Relaxed structures from a DFT study of these cases:
- p-toluidine adsorbed on amorphous SiO2 with 4.1 OH per nm²
- the reaction toluidine → C7H8N* + H* (by N-H scission, opening one of the surface's Si-O bonds; toluidine = p-toluidine) on amorphous SiO2 with 4.1 OH per nm²
- the reaction OH* + toluidine → C7H8N* + H2O (toluidine = p-toluidine) on amorphous SiO2 with 4.1 OH per nm²

They can include metastable forms and reference structures, such as a clean host or a free molecule. Learned potentials proposed many of the starting structures, and made any amorphous part.

A slab (C7H21NO60Si29), relaxed in r2SCAN+rVV10 with the first 34 atoms held:
118
Lattice="12.0481 0 0 -0.1842 12.0409 0 0 0 32.5" pbc="T T F"
H 6.495 8.504 6
H 1.397 2.37 6.221
H 5.891 4.253 6.189
H 11.44 11.547 6.236
O 0.269 11.59 6.618
O 0.771 2.226 6.933
O 8.161 3.645 7.092
H 10.634 4.226 7.212
Si 6.606 3.958 7.436
Si 6.571 8.685 7.449
Si 0.771 0.764 7.654
O 7.192 10.182 7.744
H 2.94 4.14 7.884
Si 9.444 3.98 8.027
O 5.941 2.668 8.148
O 7.549 7.546 8.092
O 5.076 8.57 8.086
O 2.237 0.405 8.21
O 6.488 5.182 8.481
O 9.145 0.083 8.704
O 11.695 0.874 8.784
O 9.067 5.368 8.81
O 3.884 10.753 8.875
O 9.703 2.679 8.951
Si 7.654 6.183 8.968
Si 7.948 10.878 9
Si 3.326 0.06 9.346
Si 10.2 1.178 9.301
Si 4.285 9.267 9.312
O 8.806 9.659 9.647
O 2.968 8.441 9.835
O 6.863 11.426 10.101
O 5.329 9.28 10.562
O 2.308 11.819 10.685
Si 3.015 4.294 9.328
O 3.02 5.891 9.451
O 4.47 1.164 9.661
Si 5.366 2.515 9.67
O 4.383 3.746 9.989
O 1.805 3.591 10.148
O 7.324 6.419 10.537
Si 2.848 7.017 10.564
O 6.523 2.622 10.812
O 10.346 1.096 10.902
Si 9.193 9.477 11.218
O 1.399 6.781 11.256
O 11.724 3.277 11.539
O 10.673 10.013 11.51
O 4.129 7.024 11.575
Si 1.29 3.317 11.662
O 9.003 7.962 11.716
Si 7.103 11.49 11.707
O 9.034 3.183 11.767
Si 10.445 2.367 11.913
Si 4.963 8.394 11.904
O 7.955 0.863 12.045
Si 7.605 2.437 12.013
Si 7.662 7.08 11.968
Si 2.002 0.288 12.134
O 8.167 10.356 12.103
O 1.946 1.92 12.215
O 0.334 11.787 12.383
O 6.403 7.984 12.494
O 1.69 4.581 12.629
Si 1.177 6.129 12.73
O 5.857 11.318 12.727
O 3.968 9.256 12.84
Si 11.401 10.596 12.829
O 7.953 6.048 13.171
O 11.721 6.147 13.347
O 2.768 11.642 13.273
O 10.712 1.843 13.402
O 0.196 9.331 13.387
O 7.12 2.771 13.521
O 1.961 7.208 13.674
Si 3.373 10.276 13.939
O 10.354 11.259 13.889
Si 1.162 8.465 14.359
Si 5.953 11.285 14.379
Si 10.306 0.736 14.513
H 3.806 2.293 14.487
H 4.587 4.621 14.554
H 8.031 10.485 14.634
Si 8.268 6.441 14.731
O 8.741 0.971 14.835
O 9.73 7.165 14.768
O 6.214 0.741 14.938
Si 7.373 1.87 14.883
Si 11.224 6.586 14.852
O 2.274 9.519 14.869
O 7.123 10.272 14.879
O 4.563 10.687 14.932
H 7.055 8.314 15.141
C 3.339 2.998 15.167
C 3.781 4.313 15.213
H 4.077 7.02 15.25
H 2.448 0.653 15.388
O 7.136 7.377 15.377
O 0.18 7.744 15.432
O 8.379 5.082 15.619
O 11.167 0.94 15.845
H 0.104 1.037 15.784
O 11.161 5.295 15.839
H 9.283 4.89 15.919
N 1.863 1.222 15.988
C 2.321 2.568 16.013
H 11.968 4.796 16.029
H 7.516 3.708 16.087
C 3.234 5.235 16.105
O 7.24 2.776 16.186
C 3.796 6.62 16.224
H 3.085 7.303 16.691
H 4.703 6.616 16.835
H 1.871 0.811 16.915
C 1.732 3.485 16.885
C 2.195 4.798 16.931
H 0.94 3.157 17.551
H 1.754 5.491 17.641

A slab (C7H21NO60Si29), relaxed in r2SCAN+rVV10 with the first 34 atoms held:
118
Lattice="12.0481 0 0 -0.1842 12.0409 0 0 0 32.5" pbc="T T F"
H 6.495 8.504 6
H 1.397 2.37 6.221
H 5.891 4.253 6.189
H 11.44 11.547 6.236
O 0.269 11.59 6.618
O 0.771 2.226 6.933
O 8.161 3.645 7.092
H 10.634 4.226 7.212
Si 6.606 3.958 7.436
Si 6.571 8.685 7.449
Si 0.771 0.764 7.654
O 7.192 10.182 7.744
H 2.94 4.14 7.884
Si 9.444 3.98 8.027
O 5.941 2.668 8.148
O 7.549 7.546 8.092
O 5.076 8.57 8.086
O 2.237 0.405 8.21
O 6.488 5.182 8.481
O 9.145 0.083 8.704
O 11.695 0.874 8.784
O 9.067 5.368 8.81
O 3.884 10.753 8.875
O 9.703 2.679 8.951
Si 7.654 6.183 8.968
Si 7.948 10.878 9
Si 3.326 0.06 9.346
Si 10.2 1.178 9.301
Si 4.285 9.267 9.312
O 8.806 9.659 9.647
O 2.968 8.441 9.835
O 6.863 11.426 10.101
O 5.329 9.28 10.562
O 2.308 11.819 10.685
Si 3.021 4.293 9.325
O 3.017 5.888 9.459
O 4.471 1.164 9.662
Si 5.369 2.513 9.671
O 4.385 3.745 9.991
O 1.807 3.576 10.133
O 7.317 6.418 10.535
Si 2.853 7.019 10.569
O 6.53 2.624 10.813
O 10.348 1.091 10.903
Si 9.194 9.467 11.214
O 1.407 6.782 11.264
O 11.722 3.272 11.535
O 10.683 9.984 11.492
Si 1.288 3.305 11.641
O 4.136 7.027 11.575
O 8.996 7.955 11.712
Si 7.106 11.489 11.706
O 9.042 3.174 11.797
Si 10.451 2.356 11.918
Si 4.96 8.401 11.912
O 7.968 0.859 12.03
Si 7.605 2.43 12.018
Si 7.652 7.076 11.967
Si 2.006 0.276 12.141
O 8.179 10.359 12.104
O 1.933 1.916 12.224
O 0.329 11.778 12.363
O 6.405 7.994 12.494
O 1.68 4.565 12.619
Si 1.17 6.123 12.732
O 5.866 11.329 12.731
O 3.965 9.26 12.845
Si 11.435 10.554 12.801
O 7.937 6.037 13.164
O 11.709 6.151 13.321
O 0.248 9.305 13.347
O 2.755 11.62 13.272
O 10.755 1.819 13.409
O 7.117 2.745 13.528
O 1.971 7.162 13.702
O 10.373 11.199 13.872
Si 3.364 10.271 13.959
H 3.285 3.961 14.421
Si 1.174 8.434 14.365
H 7.987 10.346 14.439
Si 5.951 11.271 14.385
Si 10.305 0.675 14.454
H 1.121 3.136 14.661
Si 8.266 6.431 14.723
O 9.709 7.193 14.732
O 8.753 0.922 14.783
Si 11.196 6.575 14.836
Si 7.391 1.841 14.881
O 2.28 9.487 14.882
O 7.122 10.239 14.853
O 4.565 10.679 14.939
O 6.238 0.716 14.972
H 7 8.264 15.154
O 7.116 7.331 15.39
O 0.145 7.747 15.411
C 3.292 4.134 15.49
H 5.306 4.846 15.5
N 0.951 3.411 15.621
O 8.424 5.073 15.604
H 11.858 4.553 15.708
O 11.252 0.898 15.759
O 11.129 5.275 15.781
H 9.361 4.918 15.854
H 0.529 2.613 16.088
H 7.635 3.68 16.068
C 4.433 4.628 16.105
O 7.362 2.747 16.19
C 2.157 3.854 16.246
H 11.195 0.254 16.468
C 4.483 4.84 17.482
H 6.228 6.093 17.532
C 2.181 4.079 17.618
C 5.741 5.327 18.137
H 1.293 3.885 18.212
C 3.336 4.557 18.222
H 6.452 4.504 18.259
H 5.539 5.741 19.125
H 3.344 4.718 19.295

A slab (C7H21NO60Si29), relaxed in r2SCAN+rVV10 with the first 34 atoms held:
118
Lattice="12.0481 0 0 -0.1842 12.0409 0 0 0 32.5" pbc="T T F"
H 6.495 8.504 6
H 1.397 2.37 6.221
H 5.891 4.253 6.189
H 11.44 11.547 6.236
O 0.269 11.59 6.618
O 0.771 2.226 6.933
O 8.161 3.645 7.092
H 10.634 4.226 7.212
Si 6.606 3.958 7.436
Si 6.571 8.685 7.449
Si 0.771 0.764 7.654
O 7.192 10.182 7.744
H 2.94 4.14 7.884
Si 9.444 3.98 8.027
O 5.941 2.668 8.148
O 7.549 7.546 8.092
O 5.076 8.57 8.086
O 2.237 0.405 8.21
O 6.488 5.182 8.481
O 9.145 0.083 8.704
O 11.695 0.874 8.784
O 9.067 5.368 8.81
O 3.884 10.753 8.875
O 9.703 2.679 8.951
Si 7.654 6.183 8.968
Si 7.948 10.878 9
Si 3.326 0.06 9.346
Si 10.2 1.178 9.301
Si 4.285 9.267 9.312
O 8.806 9.659 9.647
O 2.968 8.441 9.835
O 6.863 11.426 10.101
O 5.329 9.28 10.562
O 2.308 11.819 10.685
Si 3.016 4.294 9.328
O 3.018 5.891 9.452
O 4.47 1.164 9.662
Si 5.366 2.515 9.67
O 4.384 3.746 9.989
O 1.806 3.59 10.149
O 7.324 6.418 10.538
Si 2.848 7.017 10.564
O 6.524 2.62 10.812
O 10.347 1.096 10.901
Si 9.193 9.477 11.217
O 1.399 6.782 11.256
O 11.724 3.279 11.538
O 10.673 10.013 11.509
O 4.129 7.024 11.575
Si 1.29 3.317 11.663
O 9.003 7.962 11.715
Si 7.104 11.49 11.706
O 9.034 3.183 11.768
Si 10.445 2.367 11.912
Si 4.963 8.393 11.904
O 7.957 0.862 12.045
Si 7.605 2.436 12.013
Si 7.662 7.08 11.968
Si 2.003 0.287 12.135
O 8.167 10.355 12.103
O 1.945 1.92 12.216
O 0.337 11.784 12.387
O 6.403 7.984 12.493
O 1.69 4.581 12.629
Si 1.177 6.129 12.731
O 5.858 11.32 12.727
O 3.968 9.255 12.84
Si 11.4 10.595 12.83
O 7.954 6.049 13.172
O 11.721 6.147 13.347
O 2.772 11.643 13.273
O 10.714 1.843 13.401
O 0.191 9.329 13.39
O 7.118 2.769 13.52
O 1.962 7.208 13.674
Si 3.374 10.276 13.939
O 10.351 11.259 13.887
Si 1.162 8.464 14.36
Si 5.954 11.285 14.379
Si 10.307 0.737 14.512
H 3.819 2.329 14.495
H 4.574 4.665 14.587
H 8.031 10.476 14.613
Si 8.266 6.445 14.732
O 8.743 0.975 14.836
O 9.73 7.167 14.767
O 6.215 0.74 14.939
Si 7.373 1.871 14.883
Si 11.223 6.586 14.852
O 2.273 9.52 14.867
O 7.126 10.272 14.876
O 4.565 10.685 14.933
H 7.057 8.32 15.143
C 3.338 3.024 15.176
C 3.766 4.342 15.237
H 4.08 7.034 15.31
H 2.458 0.671 15.359
O 7.134 7.381 15.374
O 0.181 7.741 15.434
O 8.375 5.087 15.623
O 11.172 0.938 15.842
H 0.108 1.038 15.775
O 11.155 5.293 15.836
H 9.28 4.892 15.918
N 1.87 1.228 15.968
C 2.316 2.578 16.009
H 11.961 4.792 16.027
H 7.514 3.711 16.086
C 3.204 5.251 16.134
O 7.238 2.779 16.185
C 3.753 6.639 16.272
H 3.016 7.322 16.698
H 1.882 0.805 16.889
C 1.711 3.481 16.884
C 2.162 4.798 16.946
H 4.627 6.645 16.929
H 0.915 3.14 17.539
H 1.708 5.48 17.658

A slab (C7H21NO60Si29), relaxed in r2SCAN+rVV10 with the first 34 atoms held:
118
Lattice="12.0481 0 0 -0.1842 12.0409 0 0 0 32.5" pbc="T T F"
H 6.495 8.504 6
H 1.397 2.37 6.221
H 5.891 4.253 6.189
H 11.44 11.547 6.236
O 0.269 11.59 6.618
O 0.771 2.226 6.933
O 8.161 3.645 7.092
H 10.634 4.226 7.212
Si 6.606 3.958 7.436
Si 6.571 8.685 7.449
Si 0.771 0.764 7.654
O 7.192 10.182 7.744
H 2.94 4.14 7.884
Si 9.444 3.98 8.027
O 5.941 2.668 8.148
O 7.549 7.546 8.092
O 5.076 8.57 8.086
O 2.237 0.405 8.21
O 6.488 5.182 8.481
O 9.145 0.083 8.704
O 11.695 0.874 8.784
O 9.067 5.368 8.81
O 3.884 10.753 8.875
O 9.703 2.679 8.951
Si 7.654 6.183 8.968
Si 7.948 10.878 9
Si 3.326 0.06 9.346
Si 10.2 1.178 9.301
Si 4.285 9.267 9.312
O 8.806 9.659 9.647
O 2.968 8.441 9.835
O 6.863 11.426 10.101
O 5.329 9.28 10.562
O 2.308 11.819 10.685
Si 3.015 4.294 9.329
O 3.025 5.891 9.449
O 4.473 1.162 9.663
Si 5.366 2.514 9.669
O 4.382 3.743 9.991
O 1.803 3.595 10.152
O 7.324 6.423 10.536
Si 2.853 7.016 10.564
O 6.533 2.624 10.804
O 10.349 1.097 10.904
Si 9.195 9.476 11.215
O 1.407 6.777 11.257
O 10.676 10.015 11.494
O 11.732 3.271 11.562
O 4.135 7.025 11.573
Si 1.302 3.318 11.672
O 9 7.965 11.721
Si 7.102 11.491 11.705
O 9.042 3.175 11.798
Si 10.454 2.359 11.925
Si 4.96 8.397 11.908
O 7.957 0.862 12.044
Si 7.603 2.436 12.013
Si 7.657 7.082 11.968
Si 2.011 0.288 12.136
O 8.173 10.361 12.106
O 1.956 1.919 12.213
O 0.343 11.783 12.39
O 6.404 7.992 12.496
O 1.699 4.581 12.634
Si 1.189 6.129 12.735
O 5.857 11.318 12.723
O 3.962 9.258 12.84
Si 11.415 10.581 12.813
O 7.947 6.044 13.166
O 11.727 6.15 13.337
O 2.784 11.644 13.265
O 10.729 1.817 13.416
O 0.193 9.313 13.37
O 7.095 2.765 13.516
O 1.968 7.211 13.676
Si 3.369 10.276 13.947
O 10.353 11.236 13.874
H 4.165 2.672 14.431
Si 1.162 8.461 14.358
H 7.992 10.37 14.426
Si 5.946 11.272 14.376
Si 10.263 0.698 14.476
H 4.921 4.991 14.701
Si 8.27 6.429 14.726
O 8.712 0.957 14.809
Si 11.225 6.583 14.841
O 9.728 7.159 14.757
O 6.196 0.729 14.941
Si 7.342 1.863 14.873
O 2.256 9.531 14.862
O 7.134 10.266 14.854
O 4.568 10.664 14.936
H 2.563 1.003 14.959
C 3.622 3.344 15.088
C 4.045 4.651 15.247
H 7.036 8.287 15.154
H 4.186 7.396 15.351
O 7.139 7.353 15.386
O 0.17 7.746 15.426
O 8.393 5.063 15.602
N 2.125 1.543 15.686
O 11.159 0.879 15.822
C 2.497 2.865 15.774
O 11.166 5.282 15.816
H 1.158 1.311 15.859
H 9.303 4.879 15.891
H -0.058 4.787 15.962
H 7.523 3.696 16.083
C 3.377 5.546 16.089
O 7.273 2.758 16.189
C 3.889 6.939 16.297
C 1.807 3.758 16.607
H 10.697 0.859 16.663
C 2.251 5.071 16.758
H 3.139 7.576 16.769
H 4.778 6.942 16.933
H 0.975 3.389 17.203
H 1.718 5.735 17.433

A slab (C7H21NO60Si29), relaxed in r2SCAN+rVV10 with the first 34 atoms held:
118
Lattice="12.0481 0 0 -0.1842 12.0409 0 0 0 32.5" pbc="T T F"
H 6.495 8.504 6
H 1.397 2.37 6.221
H 5.891 4.253 6.189
H 11.44 11.547 6.236
O 0.269 11.59 6.618
O 0.771 2.226 6.933
O 8.161 3.645 7.092
H 10.634 4.226 7.212
Si 6.606 3.958 7.436
Si 6.571 8.685 7.449
Si 0.771 0.764 7.654
O 7.192 10.182 7.744
H 2.94 4.14 7.884
Si 9.444 3.98 8.027
O 5.941 2.668 8.148
O 7.549 7.546 8.092
O 5.076 8.57 8.086
O 2.237 0.405 8.21
O 6.488 5.182 8.481
O 9.145 0.083 8.704
O 11.695 0.874 8.784
O 9.067 5.368 8.81
O 3.884 10.753 8.875
O 9.703 2.679 8.951
Si 7.654 6.183 8.968
Si 7.948 10.878 9
Si 3.326 0.06 9.346
Si 10.2 1.178 9.301
Si 4.285 9.267 9.312
O 8.806 9.659 9.647
O 2.968 8.441 9.835
O 6.863 11.426 10.101
O 5.329 9.28 10.562
O 2.308 11.819 10.685
Si 3.02 4.293 9.325
O 3.016 5.888 9.458
O 4.471 1.164 9.662
Si 5.369 2.514 9.671
O 4.385 3.745 9.991
O 1.807 3.576 10.134
O 7.317 6.417 10.535
Si 2.854 7.019 10.569
O 6.53 2.624 10.812
O 10.349 1.092 10.903
Si 9.194 9.467 11.214
O 1.408 6.782 11.264
O 11.723 3.271 11.537
O 10.684 9.984 11.491
Si 1.289 3.305 11.643
O 4.137 7.027 11.574
O 8.996 7.955 11.711
Si 7.106 11.489 11.706
O 9.043 3.174 11.797
Si 10.452 2.356 11.919
Si 4.961 8.4 11.912
O 7.969 0.86 12.029
Si 7.605 2.43 12.017
Si 7.653 7.076 11.967
Si 2.006 0.275 12.141
O 8.179 10.359 12.104
O 1.934 1.915 12.225
O 0.329 11.777 12.365
O 6.406 7.994 12.493
O 1.682 4.565 12.619
Si 1.172 6.122 12.733
O 5.866 11.331 12.731
O 3.967 9.26 12.846
Si 11.436 10.553 12.801
O 7.937 6.038 13.164
O 11.71 6.152 13.319
O 0.248 9.304 13.347
O 2.755 11.62 13.272
O 10.754 1.818 13.409
O 7.117 2.746 13.526
O 1.972 7.162 13.703
O 10.372 11.197 13.872
Si 3.364 10.27 13.959
H 3.291 3.851 14.424
Si 1.174 8.433 14.366
H 7.988 10.353 14.437
Si 5.95 11.274 14.385
Si 10.303 0.673 14.453
H 1.104 3.085 14.671
Si 8.263 6.439 14.722
O 9.708 7.198 14.729
O 8.751 0.922 14.782
Si 11.194 6.576 14.833
Si 7.391 1.843 14.88
O 2.28 9.487 14.883
O 7.123 10.244 14.852
O 4.565 10.68 14.939
O 6.236 0.72 14.973
H 7.006 8.28 15.144
O 7.115 7.347 15.38
O 0.144 7.746 15.41
C 3.281 4.093 15.48
H 5.301 4.791 15.481
N 0.93 3.401 15.618
O 8.416 5.085 15.612
H 11.844 4.544 15.69
O 11.248 0.894 15.761
O 11.123 5.273 15.775
H 9.353 4.925 15.854
H 0.508 2.621 16.114
H 7.634 3.686 16.065
C 4.415 4.619 16.083
O 7.365 2.751 16.187
C 2.13 3.874 16.232
H 11.196 0.244 16.465
C 4.441 4.92 17.445
H 6.159 6.211 17.477
C 2.13 4.185 17.587
C 5.689 5.441 18.09
H 1.229 4.039 18.173
H 6.42 4.637 18.216
C 3.279 4.692 18.18
H 5.481 5.859 19.075
H 3.267 4.923 19.24

A slab (C7H21NO60Si29), relaxed in r2SCAN+rVV10 with the first 34 atoms held:
118
Lattice="12.0481 0 0 -0.1842 12.0409 0 0 0 32.5" pbc="T T F"
H 6.495 8.504 6
H 1.397 2.37 6.221
H 5.891 4.253 6.189
H 11.44 11.547 6.236
O 0.269 11.59 6.618
O 0.771 2.226 6.933
O 8.161 3.645 7.092
H 10.634 4.226 7.212
Si 6.606 3.958 7.436
Si 6.571 8.685 7.449
Si 0.771 0.764 7.654
O 7.192 10.182 7.744
H 2.94 4.14 7.884
Si 9.444 3.98 8.027
O 5.941 2.668 8.148
O 7.549 7.546 8.092
O 5.076 8.57 8.086
O 2.237 0.405 8.21
O 6.488 5.182 8.481
O 9.145 0.083 8.704
O 11.695 0.874 8.784
O 9.067 5.368 8.81
O 3.884 10.753 8.875
O 9.703 2.679 8.951
Si 7.654 6.183 8.968
Si 7.948 10.878 9
Si 3.326 0.06 9.346
Si 10.2 1.178 9.301
Si 4.285 9.267 9.312
O 8.806 9.659 9.647
O 2.968 8.441 9.835
O 6.863 11.426 10.101
O 5.329 9.28 10.562
O 2.308 11.819 10.685
Si 3.013 4.294 9.33
O 3.015 5.891 9.45
O 4.472 1.163 9.661
Si 5.364 2.515 9.668
O 4.383 3.746 9.99
O 1.805 3.592 10.154
O 7.319 6.419 10.535
Si 2.854 7.017 10.566
O 6.527 2.622 10.81
O 10.342 1.094 10.903
Si 9.2 9.47 11.213
O 1.411 6.784 11.269
O 11.727 3.273 11.548
O 10.688 9.989 11.492
O 4.14 7.026 11.565
Si 1.296 3.313 11.67
O 8.998 7.958 11.718
Si 7.106 11.484 11.705
O 9.037 3.175 11.79
Si 10.452 2.36 11.919
Si 4.958 8.397 11.908
Si 7.603 2.432 12.012
Si 7.653 7.08 11.963
Si 2.01 0.283 12.141
O 7.951 0.859 12.055
O 8.183 10.36 12.1
O 1.95 1.916 12.214
O 0.334 11.784 12.374
O 6.403 7.989 12.497
O 1.689 4.576 12.637
Si 1.191 6.127 12.742
O 5.864 11.303 12.725
O 3.966 9.254 12.847
Si 11.423 10.574 12.807
O 7.941 6.034 13.16
O 11.724 6.161 13.338
O 2.771 11.63 13.269
O 10.728 1.824 13.408
O 0.226 9.322 13.368
O 7.099 2.768 13.519
O 1.973 7.195 13.698
O 10.344 11.219 13.855
Si 3.372 10.278 13.953
H 5.372 4.444 14.085
Si 1.176 8.461 14.365
Si 5.961 11.259 14.376
Si 10.307 0.683 14.473
H 3.845 2.601 14.465
N 4.733 5.106 14.501
H 8.026 10.391 14.506
Si 8.269 6.424 14.716
O 8.763 0.993 14.829
H 5.184 5.946 14.832
Si 11.222 6.601 14.839
O 9.718 7.165 14.755
O 6.239 0.714 14.937
Si 7.374 1.858 14.876
O 2.286 9.505 14.884
O 7.14 10.242 14.859
O 4.579 10.666 14.937
C 3.335 3.246 15.174
H 7.035 8.276 15.153
C 3.735 4.584 15.297
O 7.106 7.33 15.36
O 0.164 7.761 15.426
O 8.398 5.061 15.597
O 11.264 0.718 15.772
O 11.173 5.304 15.824
H 2.045 1.687 15.853
H 9.304 4.893 15.906
C 2.314 2.734 15.957
H 7.521 3.698 16.081
H -0.027 4.894 16.065
O 7.247 2.766 16.18
C 3.055 5.389 16.221
H 11.287 1.503 16.323
H 3.349 6.426 16.341
C 1.65 3.521 16.904
C 2.044 4.86 17.012
H 11.632 3.205 17.541
C 0.611 2.937 17.825
H 1.577 5.497 17.758
H 0.686 1.849 17.856
H 0.738 3.299 18.846

A slab (H12O60Si29), relaxed in r2SCAN+rVV10 with the first 34 atoms held:
101
Lattice="12.0481 0 0 -0.1842 12.0409 0 0 0 32.5" pbc="T T F"
H 6.495 8.504 6
H 1.397 2.37 6.221
H 5.891 4.253 6.189
H 11.44 11.547 6.236
O 0.269 11.59 6.618
O 0.771 2.226 6.933
O 8.161 3.645 7.092
H 10.634 4.226 7.212
Si 6.606 3.958 7.436
Si 6.571 8.685 7.449
Si 0.771 0.764 7.654
O 7.192 10.182 7.744
H 2.94 4.14 7.884
Si 9.444 3.98 8.027
O 5.941 2.668 8.148
O 7.549 7.546 8.092
O 5.076 8.57 8.086
O 2.237 0.405 8.21
O 6.488 5.182 8.481
O 9.145 0.083 8.704
O 11.695 0.874 8.784
O 9.067 5.368 8.81
O 3.884 10.753 8.875
O 9.703 2.679 8.951
Si 7.654 6.183 8.968
Si 7.948 10.878 9
Si 3.326 0.06 9.346
Si 10.2 1.178 9.301
Si 4.285 9.267 9.312
O 8.806 9.659 9.647
O 2.968 8.441 9.835
O 6.863 11.426 10.101
O 5.329 9.28 10.562
O 2.308 11.819 10.685
Si 3.017 4.295 9.33
O 3.013 5.892 9.456
O 4.471 1.165 9.661
Si 5.367 2.515 9.671
O 4.386 3.748 9.988
O 1.809 3.595 10.157
O 7.322 6.419 10.536
Si 2.853 7.019 10.57
O 6.529 2.624 10.812
O 10.353 1.095 10.902
Si 9.197 9.472 11.214
O 1.41 6.783 11.277
O 11.729 3.279 11.548
O 10.683 9.994 11.499
O 4.137 7.027 11.575
Si 1.297 3.309 11.669
O 9.001 7.959 11.715
Si 7.107 11.492 11.704
O 9.043 3.181 11.777
Si 10.452 2.364 11.913
Si 4.961 8.4 11.91
O 7.967 0.862 12.032
Si 7.609 2.434 12.012
Si 7.655 7.082 11.966
Si 2.012 0.28 12.142
O 8.18 10.362 12.103
O 1.947 1.913 12.218
O 0.336 11.779 12.373
O 6.407 7.998 12.49
O 1.689 4.568 12.651
Si 1.18 6.119 12.743
O 5.865 11.323 12.725
O 3.964 9.255 12.846
Si 11.43 10.569 12.81
O 7.939 6.05 13.17
O 11.716 6.14 13.349
O 2.767 11.622 13.268
O 10.729 1.829 13.403
O 0.232 9.307 13.357
O 7.134 2.754 13.525
O 1.968 7.167 13.717
O 10.372 11.213 13.883
Si 3.372 10.275 13.955
Si 1.177 8.451 14.365
Si 5.956 11.274 14.377
Si 10.31 0.695 14.468
H 8.01 10.393 14.458
Si 8.236 6.458 14.729
O 8.753 0.93 14.806
Si 11.197 6.607 14.837
O 9.704 7.182 14.755
O 7.138 10.256 14.849
Si 7.392 1.846 14.877
O 2.283 9.498 14.882
O 4.576 10.671 14.936
O 6.234 0.723 14.954
H 7.026 8.335 15.134
O 7.111 7.398 15.369
O 0.153 7.757 15.422
O 8.348 5.106 15.628
O 11.268 0.949 15.748
O 11.111 5.324 15.842
H 9.252 4.925 15.931
H 11.856 4.731 15.957
H 7.544 3.694 16.07
O 7.325 2.749 16.187
H 11.228 0.347 16.492

A slab (H12O60Si29), relaxed in r2SCAN+rVV10 with the first 34 atoms held:
101
Lattice="12.0481 0 0 -0.1842 12.0409 0 0 0 32.5" pbc="T T F"
H 6.495 8.504 6
H 1.397 2.37 6.221
H 5.891 4.253 6.189
H 11.44 11.547 6.236
O 0.269 11.59 6.618
O 0.771 2.226 6.933
O 8.161 3.645 7.092
H 10.634 4.226 7.212
Si 6.606 3.958 7.436
Si 6.571 8.685 7.449
Si 0.771 0.764 7.654
O 7.192 10.182 7.744
H 2.94 4.14 7.884
Si 9.444 3.98 8.027
O 5.941 2.668 8.148
O 7.549 7.546 8.092
O 5.076 8.57 8.086
O 2.237 0.405 8.21
O 6.488 5.182 8.481
O 9.145 0.083 8.704
O 11.695 0.874 8.784
O 9.067 5.368 8.81
O 3.884 10.753 8.875
O 9.703 2.679 8.951
Si 7.654 6.183 8.968
Si 7.948 10.878 9
Si 3.326 0.06 9.346
Si 10.2 1.178 9.301
Si 4.285 9.267 9.312
O 8.806 9.659 9.647
O 2.968 8.441 9.835
O 6.863 11.426 10.101
O 5.329 9.28 10.562
O 2.308 11.819 10.685
Si 3.023 4.287 9.324
O 3.026 5.883 9.451
O 4.472 1.163 9.66
Si 5.367 2.513 9.666
O 4.39 3.746 9.991
O 1.816 3.556 10.125
O 7.331 6.419 10.539
Si 2.853 7.014 10.558
O 6.538 2.626 10.794
O 10.362 1.103 10.902
O 1.402 6.771 11.241
Si 9.173 9.492 11.223
O 11.758 3.274 11.549
O 10.647 10.04 11.51
Si 1.328 3.291 11.65
O 4.129 7.028 11.575
O 9.058 3.2 11.73
O 9.015 7.971 11.701
Si 7.088 11.51 11.711
Si 10.463 2.382 11.899
Si 4.971 8.39 11.913
O 7.978 0.874 12.024
Si 7.631 2.449 11.978
Si 7.689 7.079 11.965
Si 1.991 0.267 12.136
O 8.126 10.35 12.108
O 1.965 1.899 12.217
O 0.303 11.803 12.359
O 6.406 7.946 12.508
O 1.767 4.556 12.592
Si 1.184 6.08 12.696
O 5.83 11.409 12.731
Si 11.401 10.597 12.822
O 4.01 9.238 12.894
O 8.042 6.043 13.151
O 11.717 6.024 13.278
O 2.708 11.565 13.26
O 10.689 1.877 13.41
O 0.188 9.333 13.378
O 7.167 2.808 13.487
O 1.918 7.157 13.682
O 10.363 11.258 13.902
Si 3.329 10.241 13.972
Si 1.09 8.405 14.357
Si 5.873 11.401 14.388
Si 10.291 0.735 14.471
Si 8.382 6.465 14.698
O 8.717 0.921 14.801
Si 7.411 1.919 14.849
H 7.59 8.666 14.818
H 7.961 10.743 14.785
Si 11.447 6.198 14.9
O 8.336 8.054 14.908
O 2.241 9.429 14.878
O 7.061 10.421 14.912
O 4.505 10.76 14.94
O 6.183 0.863 14.95
O 9.869 6.02 15.126
O 0.03 7.655 15.346
H 6.445 5.75 15.569
O 7.388 5.602 15.677
O 11.233 1.019 15.756
H 11.93 4.19 15.785
O 0.212 5.091 15.752
H 7.502 3.847 15.998
O 7.498 2.881 16.12
H 11.203 0.421 16.504
